Relaxed structures from a DFT study of an O vacancy near the interface of amorphous HfO2 on amorphous In2O3

They can include metastable forms and reference structures, such as a clean host or a free molecule. Learned potentials proposed many of the starting structures, and made any amorphous part.

A reaction's end (H2Hf40In52O157), relaxed in HSE06:
251
Lattice="11 0 0 0 11 0 0 0 26.2338" pbc="T T T"
Hf 7.82 8.013 0.235
Hf 5.475 5.606 0.3
O 9.621 7.126 0.323
O 10.89 4.52 0.436
O 0.919 0.894 0.51
O 3.735 6.462 0.508
In 9.724 0.18 0.675
In 1.701 5.622 0.686
O 7.639 0.798 0.785
O 2.629 3.646 0.979
O 2.364 9.764 1.101
H 4.935 9.574 1.159
In 0.66 2.843 1.344
In 5.617 0.32 1.469
O 6.48 7.158 1.541
In 3.664 8.248 1.518
O 3.698 1.306 1.618
O 8.639 9.328 1.682
O 9.806 1.927 1.935
In 10.792 8.38 1.893
In 7.871 2.888 2.025
O 5.486 4.688 2.074
O 1.649 7.35 2.113
In 2.017 0.24 2.474
O 6.046 2.063 2.598
In 4.162 3.122 2.685
O 8.218 4.786 2.913
O 0.999 4.895 2.883
O 0.155 10.206 3.104
O 1.261 2.022 3.26
In 6.495 5.994 3.383
In 7.49 9.318 3.367
O 5.673 10.325 3.439
O 4.183 7.566 3.462
In 10.086 5.348 3.55
O 10.129 7.452 3.716
In 2.316 6.478 3.893
In 10.187 1.489 3.966
O 8.17 2.142 4.124
O 3.445 4.53 4.172
O 7.241 7.619 4.396
O 2.652 10.624 4.508
In 6.329 1.055 4.607
In 1.526 3.647 4.63
O 4.346 2.072 4.665
O 10.396 3.487 4.728
In 4.221 9.132 4.884
O 7.976 10.558 4.94
In 0.776 9.652 5.063
O 2.211 8.113 5.347
O 6.386 5.079 5.376
In 8.255 3.664 5.574
O 9.228 5.532 5.65
O 1.294 5.611 5.61
In 8.982 7.557 5.594
O 10.691 0.524 5.709
In 4.763 3.794 5.814
In 3.186 0.941 6.143
O 5.058 10.773 6.239
O 6.66 2.468 6.275
O 1.788 2.577 6.395
O 10.349 8.93 6.462
O 4.631 7.997 6.652
In 8.987 10.568 6.702
In 10.761 4.992 7.002
In 2.623 6.79 7.032
In 6.023 6.403 7.132
O 7.608 7.883 7.141
O 4.18 5.286 7.224
O 9.643 3.173 7.44
In 0.326 1.624 7.541
O 4.178 2.417 7.474
O 1.878 10.954 7.637
In 5.963 1.418 7.902
In 5.69 9.403 7.914
O 7.386 10.806 8.086
O 1.562 5.053 8.155
O 10.069 6.454 8.32
O 10.121 0.144 8.409
In 2.958 3.662 8.579
O 7.279 5.177 8.599
O 1.661 7.731 8.584
In 0.394 9.341 8.607
O 4.692 0.01 9.05
In 8.273 7.212 9.058
O 5.974 7.712 9.098
O 1.503 2.207 9.373
In 8.715 3.536 9.363
In 2.662 0.404 9.635
O 6.606 2.405 9.627
In 0.676 6.092 9.712
O 9.575 8.895 9.681
O 10.45 4.391 10.041
In 8.61 10.827 10.01
O 4.06 4.255 10.173
In 6.049 4.501 10.175
O 1.389 10.005 10.45
O 9.317 1.832 10.629
O 6.675 10.034 10.836
In 5.584 0.843 10.902
In 0.365 2.906 11.114
O 7.947 7.327 11.157
In 5.69 8.025 11.159
O 7.83 4.268 11.321
O 3.591 7.451 11.257
O 3.613 1.185 11.361
O 0.478 7.177 11.441
O 1.686 4.753 11.557
O 5.752 5.927 11.709
In 9.707 8.284 11.799
In 2.016 8.611 11.859
In 3.675 5.438 11.963
O 9.052 10.29 12.061
In 8.297 2.597 12.446
O 6.771 1.181 12.509
O 0.967 1.598 12.733
In 7.679 5.9 12.71
O 10.252 3.689 12.894
In 0.233 5.52 12.935
In 3.049 2.256 13.083
O 4.468 3.714 13.109
O 5.841 8.69 13.179
In 7.216 10.252 13.225
In 10.514 -0.001 13.322
O 0.216 9.057 13.288
O 9.518 6.797 13.375
O 3.124 9.091 13.545
O 9.297 1.564 14.015
O 7.217 3.446 14.188
O 1.641 3.9 14.232
O 3.988 6.094 14.153
O 3.666 1.009 14.616
Hf 0.142 2.653 14.61
O 6.751 5.987 14.553
O 0.795 6.415 14.733
Hf 4.526 8.099 14.708
O 8.752 9.275 14.67
Hf 5.432 4.307 14.796
In 2.265 10.425 14.843
O 0.533 0.545 15.129
Hf 10.46 8.023 15.114
O 6.923 0.338 15.151
Hf 2.456 5.497 15.516
Hf 7.966 2.188 15.625
O 9.704 3.618 15.67
O 1.219 8.82 15.722
O 6.18 8.386 15.824
O 3.629 3.859 15.932
O 3.884 9.746 16.075
Hf 4.951 0.612 16.201
O 5.927 2.582 16.271
O 9.249 6.51 16.261
O 3.352 7.184 16.322
Hf 7.172 6.813 16.426
Hf 8.107 10.051 16.478
O 9.174 0.803 16.59
O 0.922 2.44 16.608
O 5.738 5.336 16.686
O 10.053 9.311 16.883
Hf 9.413 4.726 17.3
Hf 0.123 0.763 17.403
O 1.779 5.047 17.37
Hf 2.286 8.51 17.394
O 8.061 3.216 17.48
O 6.277 10.692 17.47
O 3.686 1.15 17.633
Hf 2.603 3.113 17.646
O 7.831 8.345 17.754
O 1.544 10.402 17.873
Hf 6.262 3.968 17.994
O 0.687 7.469 18.145
O 7.661 5.597 18.24
O 4.427 3.421 18.562
O 10.641 4.426 18.787
Hf 9.925 8.581 18.8
O 8.514 10.337 18.808
O 10.114 1.52 19.05
O 1.526 1.654 18.951
Hf 6.594 9.638 19.111
O 3.188 9.015 19.217
Hf 2.948 0.125 19.379
Hf 1.246 5.796 19.367
O 5.862 7.812 19.422
O 2.161 3.867 19.634
O 3.174 6.259 19.595
O 9.09 7.137 19.892
O 4.995 10.692 19.908
Hf 0.268 2.896 20.137
O 6.167 4.42 20.082
Hf 7.168 6.353 20.228
O 10.531 9.834 20.244
Hf 8.979 0.537 20.429
Hf 4.129 3.626 20.532
O 7.247 1.748 20.611
Hf 4.052 7.644 20.553
O 0.556 7.354 20.666
O 3.685 1.661 20.796
O 7.23 10.194 21.033
O 0.315 4.856 21.187
O 1.95 10.697 21.22
O 8.46 5.07 21.28
O 9.622 2.413 21.363
Hf 5.672 0.725 21.535
O 5.494 6.588 21.531
Hf 0.883 9.024 21.74
Hf 7.472 3.44 21.848
Hf 9.936 6.47 21.829
O 1.123 2.423 21.987
O 3.238 4.669 21.981
O 7.844 7.514 21.992
O 5.408 2.795 22.145
O 2.826 8.011 22.114
O 9.349 0.045 22.373
O 10.055 8.448 22.618
O 4.273 10.893 22.717
Hf 2.506 1.042 22.793
Hf 8.062 9.484 22.869
Hf 1.359 4.398 23.014
O 6.477 4.745 23.181
O 0.685 6.403 23.215
Hf 10.224 1.712 23.297
Hf 6.519 6.771 23.391
O 6.787 0.278 23.489
O 8.233 2.717 23.54
O 6.111 8.798 23.472
Hf 4.464 4.366 23.635
O 0.831 0.534 23.809
O 3.028 2.789 23.809
O 9.269 6.162 23.895
O 1.167 8.954 23.859
O 10.815 3.553 24.021
O 4.623 6.391 24.092
Hf 2.649 7.264 24.103
O 2.546 5.18 24.467
Hf 5.017 10.241 24.49
Hf 10.5 7.765 24.677
O 8.585 8.793 24.714
O 3.14 0.435 24.841
O 9.323 0.987 25.015
O 3.533 8.908 25.025
Hf 7.418 1.651 25.118
In 9.381 4.585 25.249
O 6.949 6.476 25.398
O 4.987 3.873 25.543
Hf 1.653 10.212 25.48
O 5.462 1.003 25.621
O 1.255 7.23 25.648
In 3.558 2.241 25.876
H 6.445 9.488 25.889
O 7.886 3.447 26.161
O 10.798 9.48 26.204

A reaction's end (Hf40In52O157), relaxed in HSE06:
249
Lattice="11 0 0 0 11 0 0 0 26.2338" pbc="T T T"
O 10.817 9.417 0.02
O 9.639 6.934 0.247
O 0.026 4.456 0.322
Hf 7.96 7.872 0.279
Hf 5.504 5.545 0.371
In 9.764 0.176 0.605
O 7.654 0.559 0.594
O 0.958 0.822 0.555
In 1.774 5.639 0.622
O 3.84 6.519 0.592
O 2.706 3.636 1.005
O 2.488 9.618 1.151
In 5.619 0.122 1.391
In 0.701 2.854 1.425
In 4.244 8.455 1.368
O 3.724 1.235 1.603
O 6.562 7.092 1.591
O 8.696 9.19 1.722
O 9.793 1.889 1.919
In 10.835 8.382 1.996
In 7.884 2.909 2.056
O 5.609 4.581 2.12
O 1.466 7.134 2.124
In 2.066 0.161 2.478
O 6.117 1.895 2.493
In 4.231 3.034 2.67
O 0.947 4.656 2.849
O 8.316 4.795 2.887
O 0.217 10.161 3.152
O 1.275 1.923 3.298
In 6.601 5.935 3.427
O 4.207 7.621 3.359
In 7.505 9.257 3.381
O 5.672 10.243 3.495
In 10.168 5.337 3.618
In 2.426 6.474 3.811
O 10.09 7.435 3.775
In 10.198 1.462 3.967
O 8.181 2.158 4.115
O 3.482 4.513 4.131
O 7.227 7.592 4.461
O 2.697 10.613 4.546
In 6.369 1.017 4.58
O 4.409 2.062 4.635
In 1.565 3.604 4.619
O 10.422 3.434 4.823
In 4.261 9.11 4.856
O 8.04 10.554 4.903
In 0.832 9.649 5.119
O 2.256 8.08 5.311
O 6.424 5.046 5.398
O 1.299 5.598 5.529
In 8.3 3.615 5.632
In 9.004 7.537 5.639
O 10.704 0.511 5.722
O 9.229 5.505 5.665
In 4.79 3.784 5.798
In 3.23 0.929 6.152
O 6.696 2.428 6.269
O 5.109 10.8 6.274
O 1.833 2.567 6.405
O 10.384 8.923 6.495
O 4.658 8.001 6.634
In 9.003 10.553 6.704
In 10.789 4.96 6.971
In 2.623 6.775 6.989
In 6.034 6.404 7.125
O 4.187 5.287 7.192
O 7.625 7.89 7.164
In 0.344 1.611 7.531
O 4.213 2.425 7.458
O 9.656 3.153 7.471
O 1.895 10.941 7.631
In 5.982 1.395 7.89
In 5.7 9.396 7.916
O 1.57 5.047 8.122
O 7.412 10.788 8.097
O 10.075 6.436 8.287
O 10.137 0.137 8.416
In 2.968 3.654 8.551
O 7.285 5.175 8.597
O 1.675 7.718 8.559
In 0.402 9.329 8.604
O 4.696 0.005 9.056
In 8.287 7.194 9.063
O 5.967 7.702 9.098
O 1.512 2.207 9.364
In 8.723 3.539 9.371
In 2.666 0.398 9.633
O 6.609 2.399 9.621
In 0.68 6.096 9.683
O 9.586 8.882 9.684
O 10.455 4.406 10.049
In 8.622 10.824 10.004
O 4.057 4.266 10.15
In 6.048 4.497 10.165
O 1.393 9.998 10.445
O 9.326 1.834 10.635
O 6.676 10.031 10.846
In 5.585 0.845 10.893
In 0.37 2.91 11.105
O 7.945 7.323 11.156
In 5.691 8.024 11.155
O 7.829 4.271 11.315
O 3.59 7.454 11.262
O 3.612 1.19 11.357
O 0.479 7.171 11.427
O 1.692 4.744 11.558
O 5.75 5.922 11.706
In 9.707 8.284 11.794
In 3.673 5.44 11.948
In 2.01 8.609 11.858
O 9.048 10.293 12.056
In 8.291 2.6 12.438
O 6.762 1.19 12.508
O 0.963 1.608 12.731
In 7.675 5.898 12.713
O 10.244 3.698 12.888
In 0.232 5.525 12.923
In 3.042 2.267 13.069
O 4.455 3.726 13.107
O 5.832 8.693 13.179
In 7.205 10.258 13.213
In 10.504 0.011 13.316
O 0.204 9.065 13.279
O 9.513 6.804 13.374
O 3.112 9.105 13.544
O 9.284 1.575 14.012
O 7.203 3.468 14.176
O 1.621 3.923 14.233
O 3.984 6.106 14.155
O 3.653 1.027 14.609
Hf 0.127 2.67 14.602
O 6.745 6.006 14.556
O 0.785 6.439 14.72
Hf 4.513 8.114 14.703
O 8.738 9.288 14.671
Hf 5.416 4.33 14.792
In 2.252 10.446 14.833
O 6.904 0.355 15.147
O 0.516 0.561 15.124
Hf 10.443 8.036 15.106
Hf 2.439 5.517 15.508
Hf 7.945 2.21 15.615
O 9.684 3.636 15.661
O 1.195 8.845 15.712
O 6.161 8.408 15.828
O 3.611 3.88 15.929
O 3.863 9.768 16.073
Hf 4.937 0.632 16.193
O 5.909 2.606 16.263
O 9.233 6.532 16.259
O 3.33 7.206 16.315
Hf 7.155 6.837 16.428
Hf 8.09 10.073 16.473
O 9.149 0.828 16.587
O 0.9 2.461 16.601
O 5.719 5.361 16.685
O 10.04 9.352 16.894
Hf 9.391 4.747 17.287
Hf 0.099 0.78 17.39
O 1.753 5.072 17.363
Hf 2.262 8.535 17.377
O 8.037 3.242 17.471
O 6.258 10.711 17.469
O 3.669 1.179 17.623
Hf 2.582 3.138 17.635
O 7.825 8.369 17.75
O 1.524 10.428 17.865
Hf 6.242 3.999 17.994
O 0.661 7.493 18.138
O 7.645 5.624 18.246
O 4.404 3.456 18.555
O 10.613 4.457 18.782
Hf 9.906 8.611 18.805
O 8.485 10.362 18.815
O 1.504 1.682 18.94
O 10.093 1.535 19.041
Hf 6.575 9.656 19.107
O 3.165 9.045 19.195
Hf 2.926 0.158 19.36
Hf 1.216 5.827 19.359
O 5.83 7.828 19.382
O 2.132 3.896 19.626
O 3.146 6.278 19.587
O 9.034 7.201 19.923
O 4.972 10.707 19.895
Hf 0.24 2.923 20.116
O 6.129 4.469 20.085
Hf 7.131 6.396 20.235
O 10.498 9.875 20.249
Hf 8.954 0.557 20.426
Hf 4.095 3.661 20.523
Hf 4.021 7.681 20.517
O 7.214 1.776 20.59
O 0.509 7.402 20.655
O 3.677 1.692 20.762
O 7.189 10.199 21.055
O 0.289 4.899 21.179
O 1.92 10.736 21.198
O 9.595 2.439 21.334
O 8.425 5.118 21.287
Hf 5.648 0.768 21.498
O 5.474 6.681 21.537
Hf 0.852 9.074 21.737
Hf 7.439 3.473 21.839
Hf 9.906 6.501 21.83
O 1.111 2.47 21.964
O 3.215 4.706 21.983
O 7.788 7.585 22.038
O 5.379 2.829 22.134
O 2.796 8.064 22.072
O 9.303 0.071 22.375
O 10.025 8.487 22.648
O 4.218 10.918 22.675
Hf 2.436 1.073 22.79
Hf 8.039 9.519 22.915
Hf 1.336 4.429 23.005
O 6.446 4.779 23.172
O 0.682 6.445 23.201
Hf 10.201 1.751 23.273
Hf 6.479 6.793 23.419
O 6.735 0.297 23.459
O 8.187 2.719 23.506
Hf 4.438 4.383 23.639
O 0.786 0.56 23.768
O 3.005 2.805 23.81
O 6.152 8.831 23.757
O 1.159 8.996 23.848
O 9.265 6.189 23.88
O 10.761 3.608 23.953
O 4.576 6.425 24.034
Hf 2.642 7.295 24.048
Hf 4.938 10.36 24.415
O 2.524 5.205 24.482
Hf 10.527 7.776 24.656
O 3.08 0.443 24.844
O 8.577 8.832 24.814
O 9.348 1.055 24.987
O 3.528 8.941 24.969
Hf 7.411 1.681 25.116
In 9.418 4.633 25.291
O 6.917 6.45 25.421
O 4.985 3.889 25.535
O 5.438 1.062 25.554
O 1.295 7.287 25.615
Hf 1.707 10.12 25.566
In 3.551 2.237 25.885
O 7.909 3.438 26.182
